Relaxed structures from a DFT study of anatase TiO2 with 1 Ba for Ti and 1 O vacancy in 8 formula units; lowest arrangement found, stress-free

They can include metastable forms, forms that only their symmetry keeps from distorting, and reference structures, such as a clean host or a free molecule. Many lattices were held, and may come from another functional. Learned potentials proposed many of the starting structures, and made any amorphous part.

A crystal, started in the anatase structure (1 Ba, 15 O and 7 Ti atoms), relaxed in PBEsol with the lattice free:
23
Lattice="3.8902 3.6564 -0.2618 3.888 -3.6551 -0.2595 0.6532 0.001 -10.5647" pbc="T T T"
Ba 1.693 0.022 -10.238
O 4.532 -1.404 -9.961
O 4.531 1.448 -9.959
O 7.952 0.02 -8.652
O 3.588 0.021 -8.073
Ti 4.089 -1.754 -7.935
Ti 4.092 1.816 -7.939
O 6.003 -1.624 -7.657
O 6.005 1.667 -7.658
O 4.209 -1.789 -5.984
O 4.21 1.837 -5.987
Ti 6.112 -1.759 -5.79
Ti 6.113 1.803 -5.791
O 6.39 0.023 -5.257
O 2.381 0.022 -5.003
O 5.875 -1.737 -3.681
O 5.874 1.784 -3.682
Ti 6.337 0.024 -3.189
Ti 1.959 0.023 -3.124
O 0.322 0.024 -2.323
O 3.031 0.022 -1.682
O 5.852 0.024 -1.396
Ti 4.314 0.022 -0.381

A crystal, started in the anatase structure (BaTi7O15), relaxed in r2SCAN+rVV10 with the lattice free:
{"group": "Cm", "cell": {"a": 7.766, "b": 7.306, "c": 10.61, "beta": 97.75}, "sites": [["Ba", "2a", 0.1399, 0, 0.0356], ["O", "2a", 0.0255, 0, 0.7807], ["O", "2a", 0.2528, 0.5, 0.9084], ["O", "2a", 0.2725, 0, 0.5406], ["O", "2a", 0.2889, 0.5, 0.5421], ["O", "2a", 0.3867, 0, 0.8562], ["O", "2a", 0.3989, 0, 0.2557], ["O", "2a", 0.4593, 0.5, 0.2274], ["O", "4b", 0.0063, 0.3057, 0.0817], ["O", "4b", 0.2161, 0.2772, 0.311], ["O", "4b", 0.228, 0.2604, 0.6876], ["O", "4b", 0.4988, 0.2481, 0.4574], ["Ti", "2a", 0.0593, 0.5, 0.9921], ["Ti", "2a", 0.231, 0, 0.7148], ["Ti", "2a", 0.2936, 0.5, 0.7391], ["Ti", "4b", 0.2483, 0.2574, 0.489], ["Ti", "4b", 0.4665, 0.2442, 0.271]]}

A crystal, started in the anatase structure (BaTi7O15), relaxed in LDA with the lattice free:
{"group": "Cm", "cell": {"a": 7.676, "b": 7.245, "c": 10.513, "beta": 97.94}, "sites": [["Ba", "2a", 0.1374, 0, 0.0353], ["O", "2a", 0.0259, 0, 0.7824], ["O", "2a", 0.2535, 0.5, 0.9085], ["O", "2a", 0.2736, 0, 0.5404], ["O", "2a", 0.294, 0.5, 0.5436], ["O", "2a", 0.3851, 0, 0.8578], ["O", "2a", 0.3945, 0, 0.2529], ["O", "2a", 0.4579, 0.5, 0.2261], ["O", "4b", 0.0072, 0.3052, 0.083], ["O", "4b", 0.2162, 0.278, 0.3107], ["O", "4b", 0.227, 0.26, 0.6868], ["O", "4b", 0.4989, 0.2461, 0.4574], ["Ti", "2a", 0.0601, 0.5, 0.993], ["Ti", "2a", 0.2304, 0, 0.7147], ["Ti", "2a", 0.293, 0.5, 0.7384], ["Ti", "4b", 0.2515, 0.2571, 0.4893], ["Ti", "4b", 0.4646, 0.2441, 0.2702]]}
